Relaxed structures: P63mc BeO(0001)A on R-3m Ba3P2O8(0001)

4 cells of BeO(0001)A on 1 of Ba3P2O8(0001), with [1-210] along [1-210]; the film is strained by +3.7% and +3.7% in the plane and −1.2% along its normal. The learned potential PET-MAD placed the film on the substrate, for up to three pairs of terminations. DFT then relaxed up to 6 Å on each side of the interface, with the rest of the substrate held and the rest of the film rigid, and the same atoms of each slab alone.

The interface (9 Ba, 36 Be, 60 O and 6 P atoms), relaxed in r2SCAN+rVV10:
111
Lattice="5.575 0 0 -2.7875 4.8281 0 0 0 51.84" pbc="T T F"
Ba -2.787 4.827 6.545
O 2.78 0.162 6.972
O 1.535 2.341 6.978
O 4.044 2.331 6.98
P 2.786 1.609 7.515
Ba 0.001 3.222 9.016
O 2.785 1.602 9.058
O -2.787 4.827 9.07
P 0 0 10.61
O 0 1.455 11.132
O -1.528 4.101 11.132
O 1.528 4.101 11.132
Ba 2.787 1.609 11.672
Ba 0 3.219 13.397
O 1.26 0.727 13.938
O 4.315 0.727 13.938
O 2.788 3.373 13.938
P 0 0 14.468
O 0 0 16.002
Ba 2.787 1.609 16.018
O 0 3.219 16.034
P 0 3.219 17.569
O -1.26 2.491 18.099
O 1.26 2.491 18.099
O 0 4.673 18.099
Ba 0 0 18.639
Ba 2.787 1.609 20.365
O -0.002 1.755 20.888
O -1.269 3.95 20.89
O 1.266 3.95 20.881
P 0 3.219 21.404
O 0.009 3.222 22.931
O 2.793 1.612 23.114
Ba 2.776 4.824 23.056
P 2.782 1.607 24.644
O 1.523 0.881 25.189
O 4.037 0.881 25.2
O 2.78 3.058 25.198
Ba -0.008 3.216 25.563
Be 1.35 0.782 27.091
Be 4.206 0.781 27.084
Be 2.778 3.255 27.085
O -0.009 1.5 27.451
O 2.777 1.606 27.471
O -1.495 4.073 27.451
O 1.476 4.073 27.451
Be -0.01 1.621 29.063
Be 2.778 1.606 29.131
Be -1.391 4.012 29.063
Be 1.371 4.013 29.062
O 1.39 0.805 29.608
O 4.166 0.805 29.608
O -0.01 3.215 29.593
O 2.778 3.209 29.608
Be 1.384 0.801 31.239
Be 4.171 0.801 31.239
Be -0.01 3.215 31.239
Be 2.778 3.215 31.239
O -0.01 1.606 31.747
O 2.778 1.606 31.747
O -1.404 4.02 31.747
O 1.384 4.02 31.747
Be -0.01 1.606 33.396
Be 2.777 1.606 33.396
Be -1.404 4.02 33.396
Be 1.383 4.02 33.396
O 1.384 0.801 33.904
O 4.171 0.801 33.904
O -0.01 3.216 33.904
O 2.777 3.216 33.904
Be 1.384 0.801 35.553
Be 4.171 0.801 35.553
Be -0.01 3.215 35.553
Be 2.778 3.215 35.553
O -0.01 1.606 36.061
O 2.778 1.606 36.061
O -1.404 4.02 36.061
O 1.384 4.02 36.061
Be -0.01 1.606 37.71
Be 2.777 1.606 37.71
Be -1.404 4.02 37.71
Be 1.383 4.02 37.71
O 1.384 0.801 38.219
O 4.171 0.801 38.219
O -0.01 3.216 38.219
O 2.777 3.216 38.219
Be 1.384 0.801 39.867
Be 4.171 0.801 39.867
Be -0.01 3.215 39.867
Be 2.778 3.215 39.867
O -0.01 1.606 40.376
O 2.778 1.606 40.376
O -1.404 4.02 40.376
O 1.384 4.02 40.376
Be 0.019 1.514 42.007
Be 2.798 1.59 42.022
Be -1.395 3.979 42.016
Be 1.356 3.987 42.024
O 1.444 0.747 42.505
O 4.157 0.768 42.519
O -0.029 3.135 42.461
O 2.774 3.198 42.618
Be 1.337 0.741 44.102
Be 4.3 0.793 44.133
Be -0.016 2.997 44.091
Be 2.706 3.187 44.314
O 0.041 1.508 44.551
O -1.323 3.987 44.719
O 1.253 4.006 44.683
O 2.786 1.458 44.771
Be 2.772 0 45.296

The strained slab of P63mc BeO(0001)A alone (36 Be and 36 O atoms), relaxed in r2SCAN+rVV10:
72
Lattice="5.575 0 0 -2.7875 4.8281 0 0 0 32" pbc="T T F"
Be 1.334 0.774 7.002
Be 4.217 0.774 7.002
Be 2.776 3.271 7.002
O 2.776 1.607 7.137
O -0.012 1.505 7.165
O -1.494 4.072 7.165
O 1.47 4.072 7.165
Be -0.012 1.651 8.747
Be -1.367 3.998 8.748
Be 1.344 3.999 8.747
Be 2.776 1.607 8.854
O 1.397 0.81 9.308
O 4.155 0.81 9.308
O -0.012 3.216 9.316
O 2.776 3.2 9.308
Be 1.382 0.802 10.944
Be 4.17 0.802 10.944
Be -0.012 3.216 10.944
Be 2.776 3.216 10.944
O -0.012 1.607 11.452
O 2.776 1.607 11.452
O -1.405 4.021 11.452
O 1.382 4.021 11.452
Be -0.012 1.607 13.101
Be 2.776 1.607 13.101
Be -1.406 4.021 13.101
Be 1.382 4.021 13.101
O 1.382 0.802 13.609
O 4.169 0.802 13.609
O -0.012 3.216 13.609
O 2.776 3.216 13.609
Be 1.382 0.802 15.258
Be 4.17 0.802 15.258
Be -0.012 3.216 15.258
Be 2.776 3.216 15.258
O -0.012 1.607 15.766
O 2.776 1.607 15.766
O -1.405 4.021 15.766
O 1.382 4.021 15.766
Be -0.012 1.607 17.415
Be 2.776 1.607 17.415
Be -1.406 4.021 17.415
Be 1.382 4.021 17.415
O 1.382 0.802 17.924
O 4.169 0.802 17.924
O -0.012 3.216 17.924
O 2.776 3.216 17.924
Be 1.382 0.802 19.572
Be 4.17 0.802 19.572
Be -0.012 3.216 19.572
Be 2.776 3.216 19.572
O -0.012 1.607 20.081
O 2.776 1.607 20.081
O -1.405 4.021 20.081
O 1.382 4.021 20.081
Be 0.018 1.515 21.712
Be 2.796 1.591 21.727
Be -1.396 3.98 21.721
Be 1.354 3.988 21.729
O 1.443 0.747 22.21
O 4.155 0.768 22.224
O -0.031 3.136 22.166
O 2.772 3.199 22.323
Be 1.336 0.742 23.807
Be 4.299 0.793 23.838
Be -0.018 2.998 23.796
Be 2.705 3.188 24.019
O 0.039 1.509 24.256
O -1.325 3.988 24.423
O 1.251 4.007 24.388
O 2.785 1.458 24.476
Be 2.77 0.001 25.001
